Relaxed structures: F-43m ZnS(110) on R-3m Bi2Te2S(0001)

4 cells of ZnS(110) on 5 of Bi2Te2S(0001), with [1-10] along [10-10]; the film is strained by −0.9% and −2.9% in the plane and +1.3% along its normal. The learned potential PET-MAD placed the film on the substrate, for up to three pairs of terminations. DFT then relaxed up to 6 Å on each side of the interface, with the rest of the substrate held and the rest of the film rigid, and the same atoms of each slab alone.

The interface (30 Bi, 55 S, 30 Te and 40 Zn atoms), relaxed in r2SCAN+rVV10:
155
Lattice="0 7.3771 0 -10.648 -3.6886 0 0 0 61.44" pbc="T T F"
Te -10.642 -3.686 6.777
Te -8.512 0.003 6.777
Te -4.253 0.003 6.777
Te -6.383 3.692 6.777
Te -2.124 3.692 6.777
Bi -8.513 -2.454 8.549
Bi -10.643 1.235 8.549
Bi -6.384 1.235 8.549
Bi -2.124 1.235 8.549
Bi -4.254 4.924 8.549
S -10.643 -1.227 10.291
S -6.384 -1.227 10.291
S -8.514 2.462 10.291
S -4.254 2.462 10.291
S -2.125 6.15 10.291
Bi -8.518 0 12.015
Bi -4.259 0 12.015
Bi 0 0 12.015
Bi -6.389 3.689 12.015
Bi -2.13 3.689 12.015
Te -8.518 -2.459 13.792
Te -6.389 1.229 13.792
Te -2.13 1.23 13.792
Te -4.259 4.918 13.792
Te 0 4.918 13.792
Te -6.389 -1.23 16.972
Te -8.518 2.459 16.972
Te -4.259 2.459 16.972
Te 0 2.459 16.972
Te -2.13 6.148 16.972
Bi -8.518 0 18.749
Bi -4.259 0 18.749
Bi 0 0 18.749
Bi -6.389 3.689 18.749
Bi -2.13 3.689 18.749
S -8.518 -2.459 20.479
S -6.389 1.229 20.479
S -2.13 1.23 20.479
S -4.259 4.918 20.479
S 0 4.918 20.479
Bi -6.389 -1.23 22.209
Bi -8.518 2.459 22.209
Bi -4.259 2.459 22.209
Bi 0 2.459 22.209
Bi -2.13 6.148 22.209
Te -8.518 0 23.986
Te -4.259 0 23.986
Te 0 0 23.986
Te -6.389 3.689 23.986
Te -2.13 3.689 23.986
Te -8.518 -2.459 27.165
Te -6.389 1.229 27.165
Te -2.13 1.23 27.165
Te -4.259 4.918 27.165
Te 0 4.918 27.165
Bi -6.389 -1.23 28.942
Bi -8.518 2.459 28.942
Bi -4.259 2.459 28.942
Bi 0 2.459 28.942
Bi -2.13 6.148 28.942
S -8.532 -0.005 30.634
S -4.252 -0.003 30.638
S -10.64 3.687 30.689
S -6.401 3.699 30.699
S -2.141 3.691 30.67
Bi -6.404 1.194 32.36
Bi -2.142 1.191 32.407
Bi -4.268 4.914 32.439
Bi -0.019 4.906 32.407
Bi -8.523 -2.48 32.461
Te -8.486 2.433 34.131
Te -4.309 2.442 34.112
Te -6.381 -1.227 34.237
Te -0.069 2.454 34.205
Te -2.095 6.142 34.207
S -9.057 -3.119 37.095
S -9.051 0.573 37.095
S -3.733 0.568 37.093
S -3.73 4.264 37.098
Zn -10.227 -1.271 37.533
Zn -4.903 -1.274 37.548
Zn -10.184 2.414 37.626
Zn -4.855 2.418 37.625
Zn -7.885 0.561 39.072
Zn -2.562 0.564 39.07
S -1.182 2.414 39.138
Zn -7.889 4.262 39.071
Zn -2.561 4.264 39.073
S -6.5 -1.278 39.151
S -6.507 2.412 39.161
S -1.176 6.103 39.171
S -9.149 -3.119 41.041
S -9.147 0.563 41.04
S -3.823 0.564 41.039
S -3.822 4.254 41.041
Zn -10.533 -1.278 41.072
Zn -5.2 -1.279 41.08
Zn -10.518 2.41 41.091
Zn -5.2 2.409 41.084
S -6.501 -1.285 42.979
Zn -7.872 0.559 42.979
Zn -2.549 0.559 42.979
S -6.501 2.403 42.979
S -1.177 2.403 42.979
Zn -7.872 4.247 42.979
Zn -2.549 4.247 42.979
S -1.177 6.092 42.979
S -9.163 -3.13 44.902
Zn -10.534 -1.285 44.903
Zn -5.211 -1.286 44.903
S -9.163 0.559 44.902
S -3.839 0.559 44.902
Zn -10.534 2.403 44.903
Zn -5.211 2.403 44.903
S -3.839 4.247 44.902
S -6.501 -1.285 46.826
Zn -7.872 0.559 46.826
Zn -2.549 0.559 46.826
S -6.501 2.403 46.826
S -1.177 2.403 46.826
Zn -7.872 4.247 46.826
Zn -2.549 4.247 46.826
S -1.177 6.092 46.826
S -9.163 -3.13 48.749
Zn -10.534 -1.285 48.75
Zn -5.211 -1.286 48.75
S -9.163 0.559 48.749
S -3.839 0.559 48.749
Zn -10.534 2.403 48.75
Zn -5.211 2.403 48.75
S -3.839 4.247 48.749
Zn -7.86 0.565 50.641
Zn -2.536 0.565 50.641
Zn -7.86 4.254 50.641
Zn -2.536 4.254 50.641
S -6.481 -1.279 50.695
S -6.481 2.409 50.695
S -1.157 2.409 50.695
S -1.157 6.098 50.695
S -9.168 -3.12 52.56
S -9.168 0.569 52.56
S -3.845 0.569 52.56
S -3.845 4.258 52.56
Zn -10.55 -1.275 52.686
Zn -5.226 -1.275 52.686
Zn -10.55 2.413 52.686
Zn -5.226 2.413 52.686
Zn -7.495 0.571 54.071
Zn -2.171 0.571 54.071
Zn -7.495 4.259 54.071
Zn -2.171 4.259 54.071
S -6.398 -1.275 54.663
S -6.398 2.414 54.663
S -1.074 2.414 54.663
S -1.074 6.103 54.663

The strained slab of F-43m ZnS(110) alone (40 S and 40 Zn atoms), relaxed in r2SCAN+rVV10:
80
Lattice="0 7.3771 0 -10.648 -3.6886 0 0 0 30.72" pbc="T T F"
S -9.06 -3.117 6.56
S -9.06 0.571 6.56
S -3.736 0.57 6.559
S -3.735 4.259 6.56
Zn -10.154 -1.272 7.152
Zn -4.83 -1.273 7.152
Zn -10.154 2.416 7.152
Zn -4.83 2.416 7.152
Zn -7.886 0.569 8.539
Zn -2.562 0.569 8.538
Zn -7.886 4.257 8.539
Zn -2.562 4.258 8.538
S -6.505 -1.275 8.665
S -6.505 2.413 8.665
S -1.18 2.413 8.665
S -1.18 6.102 8.666
S -9.14 -3.123 10.532
S -9.141 0.565 10.532
S -3.817 0.565 10.532
S -3.816 4.254 10.532
Zn -10.52 -1.279 10.583
Zn -5.196 -1.279 10.583
Zn -10.519 2.41 10.583
Zn -5.196 2.41 10.582
S -6.501 -1.285 12.476
Zn -7.872 0.559 12.476
Zn -2.549 0.559 12.476
S -6.501 2.403 12.476
S -1.177 2.403 12.476
Zn -7.872 4.247 12.476
Zn -2.549 4.247 12.476
S -1.177 6.092 12.476
S -9.163 -3.13 14.4
Zn -10.534 -1.285 14.4
Zn -5.211 -1.286 14.4
S -9.163 0.559 14.4
S -3.839 0.559 14.4
Zn -10.534 2.403 14.4
Zn -5.211 2.403 14.4
S -3.839 4.247 14.4
S -6.501 -1.285 16.323
Zn -7.872 0.559 16.324
Zn -2.549 0.559 16.324
S -6.501 2.403 16.323
S -1.177 2.403 16.323
Zn -7.872 4.247 16.324
Zn -2.549 4.247 16.324
S -1.177 6.092 16.323
S -9.163 -3.13 18.247
Zn -10.534 -1.285 18.247
Zn -5.211 -1.286 18.247
S -9.163 0.559 18.247
S -3.839 0.559 18.247
Zn -10.534 2.403 18.247
Zn -5.211 2.403 18.247
S -3.839 4.247 18.247
Zn -7.86 0.565 20.138
Zn -2.536 0.565 20.138
Zn -7.86 4.254 20.138
Zn -2.536 4.254 20.138
S -6.481 -1.279 20.193
S -6.481 2.409 20.193
S -1.157 2.409 20.193
S -1.157 6.098 20.193
S -9.168 -3.12 22.057
S -9.168 0.569 22.057
S -3.845 0.569 22.057
S -3.845 4.258 22.057
Zn -10.55 -1.275 22.183
Zn -5.226 -1.275 22.183
Zn -10.55 2.413 22.183
Zn -5.226 2.413 22.183
Zn -7.495 0.571 23.568
Zn -2.171 0.571 23.568
Zn -7.495 4.259 23.568
Zn -2.171 4.259 23.568
S -6.398 -1.275 24.161
S -6.398 2.414 24.161
S -1.074 2.414 24.161
S -1.074 6.103 24.161
